Relaxed surfaces of Ti2SiC (P63/mmc)

Miller indices refer to the conventional cell with roughly a = 3.0 Å, c = 12.8 Å. A slab's termination, or an adsorbate's site, needn't be the most stable one. Unless it was free, the lattice is the bulk crystal's, which may come from another functional.

A (10-10) slab (8 C, 8 Si and 16 Ti atoms), relaxed in RPBE:
32
Lattice="3.0699 0 0 0 12.938 0 0 0 26.2207" pbc="T T F"
Si 1.535 3.235 7.597
Ti 0 1.21 8.384
Ti 0 5.259 8.384
C 1.535 6.525 9.046
C 1.535 12.882 9.046
Ti 0 7.64 9.992
Ti 0 11.767 9.992
Si 0 3.235 10.074
Ti 1.535 1.144 10.919
Ti 1.535 5.325 10.919
Si 1.535 9.704 10.851
C 0 6.504 11.778
C 0 12.903 11.778
Si 1.535 3.235 12.589
Ti 1.535 7.661 12.679
Ti 1.535 11.746 12.679
Ti 0 1.192 13.542
Ti 0 5.277 13.542
Si 0 9.704 13.632
C 1.535 0.035 14.442
C 1.535 6.434 14.442
Ti 0 7.613 15.302
Ti 0 11.794 15.302
Si 0 3.235 15.369
Si 1.535 9.704 16.146
Ti 1.535 1.171 16.228
Ti 1.535 5.298 16.228
C 0 0.056 17.175
C 0 6.413 17.175
Ti 1.535 7.679 17.837
Ti 1.535 11.728 17.837
Si 0 9.704 18.624

A (10-10) slab with H added as an adsorbate (16 C, 1 H, 16 Si and 32 Ti atoms), relaxed in RPBE with the first 32 atoms held:
65
Lattice="6.1398 0 0 0 12.938 0 0 0 26.2207" pbc="T T F"
Si 1.535 3.235 6.347
Si 4.605 3.235 6.347
Ti 0 1.21 7.134
Ti 3.07 1.21 7.134
Ti 0 5.259 7.134
Ti 3.07 5.259 7.134
C 1.535 6.525 7.796
C 4.605 6.525 7.796
C 1.535 12.882 7.796
C 4.605 12.882 7.796
Ti 0 7.64 8.742
Ti 3.07 7.64 8.742
Ti 0 11.767 8.742
Ti 3.07 11.767 8.742
Si 0 3.235 8.824
Si 3.07 3.235 8.824
Si 1.535 9.704 9.601
Si 4.605 9.704 9.601
Ti 1.535 1.144 9.669
Ti 4.605 1.144 9.669
Ti 1.535 5.325 9.669
Ti 4.605 5.325 9.669
C 0 6.504 10.528
C 3.07 6.504 10.528
C 0 12.903 10.528
C 3.07 12.903 10.528
Si 1.535 3.235 11.339
Si 4.605 3.235 11.339
Ti 1.535 7.661 11.429
Ti 4.605 7.661 11.429
Ti 1.535 11.746 11.429
Ti 4.605 11.746 11.429
Ti 0 1.189 12.294
Ti 3.07 1.19 12.291
Ti 0 5.278 12.292
Ti 3.07 5.28 12.291
Si 0 9.703 12.372
Si 3.07 9.702 12.372
C 1.534 0.035 13.193
C 4.606 0.035 13.193
C 1.535 6.433 13.193
C 4.605 6.433 13.193
Ti 0 7.612 14.05
Ti 3.07 11.796 14.047
Si 0 3.236 14.121
Si 3.07 3.234 14.117
Ti 3.07 7.611 14.058
Ti 0 11.791 14.057
Si 1.542 9.699 14.87
Si 4.598 9.699 14.87
Ti 1.532 1.169 14.982
Ti 4.608 1.169 14.982
Ti 1.536 5.3 14.982
Ti 4.603 5.3 14.982
C 0 0.057 15.934
C 3.07 0.065 15.929
C 0 6.401 15.918
C 3.07 6.422 15.923
Ti 1.532 7.677 16.589
Ti 4.608 7.677 16.589
Ti 1.557 11.724 16.576
Ti 4.583 11.724 16.576
Si 0 9.797 17.223
Si 3.07 9.7 17.434
H 0 8.251 17.875

A (10-10) slab with H added as an adsorbate (16 C, 1 H, 16 Si and 32 Ti atoms), relaxed in RPBE with the first 32 atoms held:
65
Lattice="6.1398 0 0 0 12.938 0 0 0 26.2207" pbc="T T F"
Si 1.535 3.235 6.347
Si 4.605 3.235 6.347
Ti 0 1.21 7.134
Ti 3.07 1.21 7.134
Ti 0 5.259 7.134
Ti 3.07 5.259 7.134
C 1.535 6.525 7.796
C 4.605 6.525 7.796
C 1.535 12.882 7.796
C 4.605 12.882 7.796
Ti 0 7.64 8.742
Ti 3.07 7.64 8.742
Ti 0 11.767 8.742
Ti 3.07 11.767 8.742
Si 0 3.235 8.824
Si 3.07 3.235 8.824
Si 1.535 9.704 9.601
Si 4.605 9.704 9.601
Ti 1.535 1.144 9.669
Ti 4.605 1.144 9.669
Ti 1.535 5.325 9.669
Ti 4.605 5.325 9.669
C 0 6.504 10.528
C 3.07 6.504 10.528
C 0 12.903 10.528
C 3.07 12.903 10.528
Si 1.535 3.235 11.339
Si 4.605 3.235 11.339
Ti 1.535 7.661 11.429
Ti 4.605 7.661 11.429
Ti 1.535 11.746 11.429
Ti 4.605 11.746 11.429
Ti 0 1.192 12.289
Ti 3.07 1.193 12.291
Ti 0 5.274 12.289
Ti 3.07 5.277 12.284
Si 0 9.698 12.405
Si 3.07 9.706 12.368
C 1.535 0.039 13.192
C 4.605 0.039 13.192
C 1.536 6.433 13.193
C 4.604 6.433 13.193
Ti 3.07 7.623 14.044
Ti 3.07 11.798 14.048
Si 0 3.239 14.106
Si 3.07 3.237 14.12
Ti 0 7.584 14.072
Ti 0 11.803 14.052
Si 1.533 9.709 14.888
Si 4.607 9.709 14.888
Ti 1.535 1.174 14.979
Ti 4.605 1.174 14.979
Ti 1.57 5.294 14.96
Ti 4.57 5.294 14.96
C 0 0.06 15.928
C 3.07 0.058 15.925
C 3.07 6.44 15.916
C 0 6.409 16.008
H 0 5.332 16.423
Ti 1.56 7.723 16.592
Ti 4.58 7.723 16.592
Ti 1.535 11.728 16.584
Ti 4.605 11.728 16.584
Si 0 9.719 17.395
Si 3.07 9.731 17.407

A (10-10) slab with H added as an adsorbate (16 C, 1 H, 16 Si and 32 Ti atoms), relaxed in RPBE with the first 32 atoms held:
65
Lattice="6.1398 0 0 0 12.938 0 0 0 26.2207" pbc="T T F"
Si 1.535 3.235 6.347
Si 4.605 3.235 6.347
Ti 0 1.21 7.134
Ti 3.07 1.21 7.134
Ti 0 5.259 7.134
Ti 3.07 5.259 7.134
C 1.535 6.525 7.796
C 4.605 6.525 7.796
C 1.535 12.882 7.796
C 4.605 12.882 7.796
Ti 0 7.64 8.742
Ti 3.07 7.64 8.742
Ti 0 11.767 8.742
Ti 3.07 11.767 8.742
Si 0 3.235 8.824
Si 3.07 3.235 8.824
Si 1.535 9.704 9.601
Si 4.605 9.704 9.601
Ti 1.535 1.144 9.669
Ti 4.605 1.144 9.669
Ti 1.535 5.325 9.669
Ti 4.605 5.325 9.669
C 0 6.504 10.528
C 3.07 6.504 10.528
C 0 12.903 10.528
C 3.07 12.903 10.528
Si 1.535 3.235 11.339
Si 4.605 3.235 11.339
Ti 1.535 7.661 11.429
Ti 4.605 7.661 11.429
Ti 1.535 11.746 11.429
Ti 4.605 11.746 11.429
Ti 0 1.19 12.291
Ti 3.07 1.19 12.291
Ti 0 5.279 12.29
Ti 3.07 5.278 12.29
Si 0 9.707 12.399
Si 3.07 9.701 12.368
C 1.532 0.034 13.194
C 4.608 0.034 13.194
C 1.534 6.432 13.191
C 4.606 6.432 13.191
Ti 3.07 7.607 14.05
Ti 3.07 11.788 14.041
Si 0 3.235 14.107
Si 3.07 3.24 14.117
Ti 0 7.607 14.054
Ti 0 11.797 14.071
Si 1.544 9.693 14.883
Si 4.596 9.693 14.883
Ti 1.561 1.185 14.965
Ti 4.578 1.185 14.965
Ti 1.533 5.297 14.978
Ti 4.606 5.297 14.978
C 3.07 0.041 15.91
C 0 6.409 15.93
C 3.07 6.408 15.927
C 0 0.115 15.954
Ti 1.536 7.676 16.585
Ti 4.603 7.676 16.585
Ti 1.572 11.681 16.569
Ti 4.568 11.681 16.569
H 0 0.073 17.106
Si 0 9.691 17.369
Si 3.07 9.681 17.395

A (10-10) slab (16 C, 16 Si and 32 Ti atoms), relaxed in RPBE with the first 32 atoms held:
64
Lattice="6.1398 0 0 0 12.938 0 0 0 26.2207" pbc="T T F"
Si 1.535 3.235 6.347
Si 4.605 3.235 6.347
Ti 0 1.21 7.134
Ti 3.07 1.21 7.134
Ti 0 5.259 7.134
Ti 3.07 5.259 7.134
C 1.535 6.525 7.796
C 4.605 6.525 7.796
C 1.535 12.882 7.796
C 4.605 12.882 7.796
Ti 0 7.64 8.742
Ti 3.07 7.64 8.742
Ti 0 11.767 8.742
Ti 3.07 11.767 8.742
Si 0 3.235 8.824
Si 3.07 3.235 8.824
Si 1.535 9.704 9.601
Si 4.605 9.704 9.601
Ti 1.535 1.144 9.669
Ti 4.605 1.144 9.669
Ti 1.535 5.325 9.669
Ti 4.605 5.325 9.669
C 0 6.504 10.528
C 3.07 6.504 10.528
C 0 12.903 10.528
C 3.07 12.903 10.528
Si 1.535 3.235 11.339
Si 4.605 3.235 11.339
Ti 1.535 7.661 11.429
Ti 4.605 7.661 11.429
Ti 1.535 11.746 11.429
Ti 4.605 11.746 11.429
Ti 0 1.189 12.294
Ti 3.07 1.188 12.294
Ti 0 5.28 12.294
Ti 3.07 5.281 12.294
Si 0 9.704 12.39
Si 3.07 9.704 12.375
C 1.535 0.034 13.194
C 4.605 0.034 13.194
C 1.535 6.436 13.195
C 4.605 6.436 13.195
Si 0 3.235 14.124
Si 3.07 3.235 14.123
Ti 0 7.613 14.055
Ti 3.07 7.615 14.054
Ti 0 11.795 14.055
Ti 3.07 11.793 14.054
Si 1.534 9.704 14.904
Si 4.606 9.704 14.904
Ti 1.535 1.17 14.981
Ti 4.605 1.17 14.981
Ti 1.535 5.3 14.981
Ti 4.605 5.3 14.981
C 0 0.055 15.93
C 3.07 0.054 15.929
C 0 6.414 15.931
C 3.07 6.416 15.928
Ti 1.535 7.68 16.591
Ti 4.605 7.68 16.591
Ti 1.535 11.727 16.591
Ti 4.604 11.727 16.591
Si 0 9.704 17.388
Si 3.07 9.704 17.385
